Relaxed crystal structures

Li2Ni5TiO8 (Immm), relaxed in r2SCAN:
{"group": "Immm", "cell": {"a": 5.878, "b": 5.85, "c": 8.297}, "sites": [["Ti", "2a", 0, 0, 0], ["Li", "2c", 0.5, 0.5, 0], ["Li", "2b", 0, 0.5, 0.5], ["Ni", "2d", 0.5, 0, 0.5], ["Ni", "8k", 0.25, 0.25, 0.25], ["O", "4i", 0, 0, 0.2419], ["O", "8n", 0.2372, 0.2382, 0], ["O", "4j", 0.5, 0, 0.2546]]}

TiNi11Be8 (P4/mmm), relaxed in r2SCAN:
{"group": "P4/mmm", "cell": {"a": 3.616, "c": 14.095}, "sites": [["Ti", "1a", 0, 0, 0], ["Ni", "1c", 0.5, 0.5, 0], ["Ni", "4i", 0, 0.5, 0.1261], ["Ni", "4i", 0, 0.5, 0.314], ["Ni", "2e", 0, 0.5, 0.5], ["Be", "2g", 0, 0, 0.2202], ["Be", "2h", 0.5, 0.5, 0.218], ["Be", "2g", 0, 0, 0.4069], ["Be", "2h", 0.5, 0.5, 0.4065]]}

FeCoB (P4/mbm), relaxed in r2SCAN:
{"group": "P4/mbm", "cell": {"a": 5.058, "c": 4.158}, "sites": [["Fe", "4g", 0.1647, 0.6647, 0], ["Co", "4h", 0.6672, 0.1672, 0.5], ["B", "4e", 0, 0, 0.2594]]}

Li3Ni7TiO11 (P1), relaxed in r2SCAN:
{"group": "P1", "cell": {"a": 5.032, "b": 5.056, "c": 7.698, "alpha": 84.48, "beta": 91.08, "gamma": 81.17}, "sites": [["Ti", "1a", -0.0057, 0.0009, -0.0081], ["Li", "1a", 0.5441, 0.7212, 0.0923], ["Li", "1a", 0.4515, 0.2815, 0.9106], ["Li", "1a", 0.8098, 0.1032, 0.6337], ["Ni", "1a", 0.6301, 0.1823, 0.2703], ["Ni", "1a", 0.2781, 0.3604, 0.5486], ["Ni", "1a", 0.9051, 0.5417, 0.8161], ["Ni", "1a", 0.1844, 0.9063, 0.3658], ["Ni", "1a", 0.0937, 0.4545, 0.181], ["Ni", "1a", 0.7273, 0.6368, 0.454], ["Ni", "1a", 0.3709, 0.8222, 0.7324], ["O", "1a", 0.3041, 0.088, 0.1361], ["O", "1a", 0.9678, 0.2817, 0.4107], ["O", "1a", 0.5808, 0.4684, 0.6723], ["O", "1a", 0.2116, 0.6505, 0.9545], ["O", "1a", 0.8675, 0.8257, 0.224], ["O", "1a", 0.4917, 0.0151, 0.5014], ["O", "1a", 0.1293, 0.1746, 0.7839], ["O", "1a", 0.7812, 0.3443, 0.0433], ["O", "1a", 0.4117, 0.5397, 0.3215], ["O", "1a", 0.0636, 0.6988, 0.5907], ["O", "1a", 0.6991, 0.9037, 0.8681]]}

Li2Ni3Co3TiO9 (P31m), relaxed in r2SCAN:
{"group": "P31m", "cell": {"a": 5.113, "c": 7.145}, "sites": [["Ti", "1a", 0, 0, -0.0019], ["Li", "2b", "1/3", "2/3", 0.0004], ["Co", "3c", 0.3384, 0, 0.3312], ["Ni", "3c", 0.6633, 0, 0.6739], ["O", "3c", 0.6844, 0, 0.1609], ["O", "3c", 0.3181, 0, 0.8385], ["O", "1a", 0, 0, 0.506], ["O", "2b", "1/3", "2/3", 0.5043]]}

CoO (Fm-3m), relaxed in r2SCAN:
{"group": "Fm-3m", "cell": {"a": 4.23}, "sites": [["Co", "4a", 0, 0, 0], ["O", "4b", 0.5, 0.5, 0.5]]}

Li2CuNi7TiO11 (P1), relaxed in r2SCAN:
{"group": "P1", "cell": {"a": 5.114, "b": 5.094, "c": 7.707, "alpha": 83.56, "beta": 89.61, "gamma": 80.84}, "sites": [["Ti", "1a", 0.012, 0.0079, -0.0024], ["Li", "1a", 0.5467, 0.7166, 0.0927], ["Li", "1a", 0.4644, 0.2837, 0.9074], ["Cu", "1a", 0.8143, 0.0971, 0.6331], ["Ni", "1a", 0.6251, 0.1826, 0.2684], ["Ni", "1a", 0.2756, 0.3617, 0.5496], ["Ni", "1a", 0.9078, 0.5483, 0.8184], ["Ni", "1a", 0.1786, 0.9028, 0.3623], ["Ni", "1a", 0.0909, 0.4565, 0.1822], ["Ni", "1a", 0.7216, 0.6391, 0.4507], ["Ni", "1a", 0.3718, 0.8183, 0.73], ["O", "1a", 0.301, 0.0923, 0.134], ["O", "1a", 0.9437, 0.2685, 0.4127], ["O", "1a", 0.5931, 0.4678, 0.6786], ["O", "1a", 0.2149, 0.6592, 0.9574], ["O", "1a", 0.8644, 0.8245, 0.2179], ["O", "1a", 0.4826, 0.9962, 0.4929], ["O", "1a", 0.1496, 0.1804, 0.7875], ["O", "1a", 0.7869, 0.3466, 0.0454], ["O", "1a", 0.4021, 0.5365, 0.3214], ["O", "1a", 0.0509, 0.7221, 0.592], ["O", "1a", 0.7065, 0.919, 0.8573]]}

Li3Ni7TiO11 (Cm), relaxed in r2SCAN:
{"group": "Cm", "cell": {"a": 9.713, "b": 2.921, "c": 13.7, "beta": 89.92}, "sites": [["Ti", "2a", 0.0032, 0, -0.0004], ["Li", "2a", 0.2763, 0, 0.098], ["Li", "2a", 0.8168, 0, 0.2671], ["Li", "2a", 0.7288, 0, 0.9058], ["Ni", "2a", 0.5497, 0, 0.1831], ["Ni", "2a", 0.0932, 0, 0.3605], ["Ni", "2a", 0.363, 0, 0.4492], ["Ni", "2a", 0.6337, 0, 0.5455], ["Ni", "2a", 0.9066, 0, 0.636], ["Ni", "2a", 0.1815, 0, 0.7304], ["Ni", "2a", 0.4515, 0, 0.8182], ["O", "2a", 0.6276, 0, 0.0383], ["O", "2a", 0.9241, 0, 0.1312], ["O", "2a", 0.1726, 0, 0.2242], ["O", "2a", 0.4659, 0, 0.3232], ["O", "2a", 0.7192, 0, 0.4101], ["O", "2a", -0.0049, 0, 0.5], ["O", "2a", 0.2698, 0, 0.5897], ["O", "2a", 0.5455, 0, 0.6826], ["O", "2a", 0.8187, 0, 0.7719], ["O", "2a", 0.0852, 0, 0.8683], ["O", "2a", 0.3769, 0, 0.9609]]}
